Relaxed surfaces of Ta2TcB2 (Pmmn)

Miller indices refer to the conventional cell with roughly a = 3.1 Å, b = 3.2 Å, c = 23.2 Å. A slab's termination, or an adsorbate's site, needn't be the most stable one. Unless it was free, the lattice is the bulk crystal's, which may come from another functional.

A (001) slab (8 B, 8 Ta and 4 Tc atoms), relaxed in r2SCAN:
20
Lattice="3.1353 0 0 0 3.244 0 0 0 36.6754" pbc="T T F"
Tc 2.351 2.433 7.599
Ta 0.784 0.811 8.966
B 2.351 2.433 9.842
B 0.784 2.433 10.841
Ta 2.351 0.811 11.611
Tc 0.784 2.433 13.239
Ta 2.351 0.811 14.866
B 0.784 2.433 15.664
B 2.351 2.433 16.666
Ta 0.784 0.811 17.418
Ta 2.351 2.433 19.257
B 0.784 0.811 20.01
B 2.351 0.811 21.011
Ta 0.784 2.433 21.81
Tc 2.351 0.811 23.436
Ta 0.784 2.433 25.064
B 2.351 0.811 25.834
B 0.784 0.811 26.834
Ta 2.351 2.433 27.71
Tc 0.784 0.811 29.077

A (001) slab with N added as an adsorbate (32 B, 1 N, 32 Ta and 16 Tc atoms), relaxed in r2SCAN with the first 64 atoms held:
81
Lattice="0 6.488 0 -6.2706 -3.244 0 0 0 36.6754" pbc="T T F"
Tc -3.919 -0.811 6.349
Tc -3.919 2.433 6.349
Tc -0.784 2.433 6.349
Tc -0.784 5.677 6.349
Ta -5.487 -2.433 7.716
Ta -5.487 0.811 7.716
Ta -2.351 0.811 7.716
Ta -2.351 4.055 7.716
B -3.919 -0.811 8.592
B -3.919 2.433 8.592
B -0.784 2.433 8.592
B -0.784 5.677 8.592
B -5.487 -0.811 9.591
B -2.351 -0.811 9.591
B -5.487 2.433 9.591
B -2.351 2.433 9.591
Ta -3.919 0.811 10.361
Ta -0.784 0.811 10.361
Ta -3.919 4.055 10.361
Ta -0.784 4.055 10.361
Tc -5.487 -0.811 11.989
Tc -2.351 -0.811 11.989
Tc -5.487 2.433 11.989
Tc -2.351 2.433 11.989
Ta -3.919 0.811 13.616
Ta -0.784 0.811 13.616
Ta -3.919 4.055 13.616
Ta -0.784 4.055 13.616
B -5.487 -0.811 14.414
B -2.351 -0.811 14.414
B -5.487 2.433 14.414
B -2.351 2.433 14.414
B -3.919 -0.811 15.416
B -3.919 2.433 15.416
B -0.784 2.433 15.416
B -0.784 5.677 15.416
Ta -5.487 -2.433 16.168
Ta -5.487 0.811 16.168
Ta -2.351 0.811 16.168
Ta -2.351 4.055 16.168
Ta -3.919 -0.811 18.007
Ta -3.919 2.433 18.007
Ta -0.784 2.433 18.007
Ta -0.784 5.677 18.007
B -5.487 -2.433 18.76
B -5.487 0.811 18.76
B -2.351 0.811 18.76
B -2.351 4.055 18.76
B -3.919 0.811 19.761
B -0.784 0.811 19.761
B -3.919 4.055 19.761
B -0.784 4.055 19.761
Ta -5.487 -0.811 20.56
Ta -2.351 -0.811 20.56
Ta -5.487 2.433 20.56
Ta -2.351 2.433 20.56
Tc -3.919 0.811 22.186
Tc -0.784 0.811 22.186
Tc -3.919 4.055 22.186
Tc -0.784 4.055 22.186
Ta -5.487 -0.811 23.814
Ta -2.351 -0.811 23.814
Ta -5.487 2.433 23.814
Ta -2.351 2.433 23.814
B -3.919 0.829 24.578
B -0.784 0.811 24.606
B -3.919 4.037 24.578
B -0.784 4.055 24.606
B -5.492 -2.443 25.597
B -5.492 0.821 25.597
B -2.346 0.821 25.597
B -2.346 4.045 25.597
Ta -3.92 -0.811 26.299
Ta -3.919 2.433 26.472
Ta -0.785 2.433 26.461
Ta -0.782 5.677 26.461
Tc -5.412 -2.316 27.874
Tc -5.412 0.694 27.874
Tc -2.427 0.692 27.875
Tc -2.427 4.174 27.875
N -3.919 -0.811 28.444

A (001) slab with N added as an adsorbate (32 B, 1 N, 32 Ta and 16 Tc atoms), relaxed in r2SCAN with the first 64 atoms held:
81
Lattice="0 6.488 0 -6.2706 -3.244 0 0 0 36.6754" pbc="T T F"
Tc -3.919 -0.811 6.349
Tc -3.919 2.433 6.349
Tc -0.784 2.433 6.349
Tc -0.784 5.677 6.349
Ta -5.487 -2.433 7.716
Ta -5.487 0.811 7.716
Ta -2.351 0.811 7.716
Ta -2.351 4.055 7.716
B -3.919 -0.811 8.592
B -3.919 2.433 8.592
B -0.784 2.433 8.592
B -0.784 5.677 8.592
B -5.487 -0.811 9.591
B -2.351 -0.811 9.591
B -5.487 2.433 9.591
B -2.351 2.433 9.591
Ta -3.919 0.811 10.361
Ta -0.784 0.811 10.361
Ta -3.919 4.055 10.361
Ta -0.784 4.055 10.361
Tc -5.487 -0.811 11.989
Tc -2.351 -0.811 11.989
Tc -5.487 2.433 11.989
Tc -2.351 2.433 11.989
Ta -3.919 0.811 13.616
Ta -0.784 0.811 13.616
Ta -3.919 4.055 13.616
Ta -0.784 4.055 13.616
B -5.487 -0.811 14.414
B -2.351 -0.811 14.414
B -5.487 2.433 14.414
B -2.351 2.433 14.414
B -3.919 -0.811 15.416
B -3.919 2.433 15.416
B -0.784 2.433 15.416
B -0.784 5.677 15.416
Ta -5.487 -2.433 16.168
Ta -5.487 0.811 16.168
Ta -2.351 0.811 16.168
Ta -2.351 4.055 16.168
Ta -3.919 -0.811 18.007
Ta -3.919 2.433 18.007
Ta -0.784 2.433 18.007
Ta -0.784 5.677 18.007
B -5.487 -2.433 18.76
B -5.487 0.811 18.76
B -2.351 0.811 18.76
B -2.351 4.055 18.76
B -3.919 0.811 19.761
B -0.784 0.811 19.761
B -3.919 4.055 19.761
B -0.784 4.055 19.761
Ta -5.487 -0.811 20.56
Ta -2.351 -0.811 20.56
Ta -5.487 2.433 20.56
Ta -2.351 2.433 20.56
Tc -3.919 0.811 22.186
Tc -0.784 0.811 22.186
Tc -3.919 4.055 22.186
Tc -0.784 4.055 22.186
Ta -5.487 -0.811 23.814
Ta -2.351 -0.811 23.814
Ta -5.487 2.433 23.814
Ta -2.351 2.433 23.814
B -3.919 0.811 24.595
B -0.792 0.811 24.59
B -3.919 4.055 24.586
B -0.776 4.055 24.59
B -5.496 -2.433 25.575
B -5.498 0.811 25.585
B -2.34 0.811 25.585
B -2.342 4.055 25.575
Ta -3.919 -0.837 26.402
Ta -3.919 2.459 26.402
Ta -0.784 2.433 26.463
Ta -0.784 5.677 26.463
Tc -5.533 -2.433 27.829
Tc -2.305 4.055 27.828
Tc -5.325 0.811 27.966
Tc -2.513 0.811 27.966
N -3.919 0.811 29.167
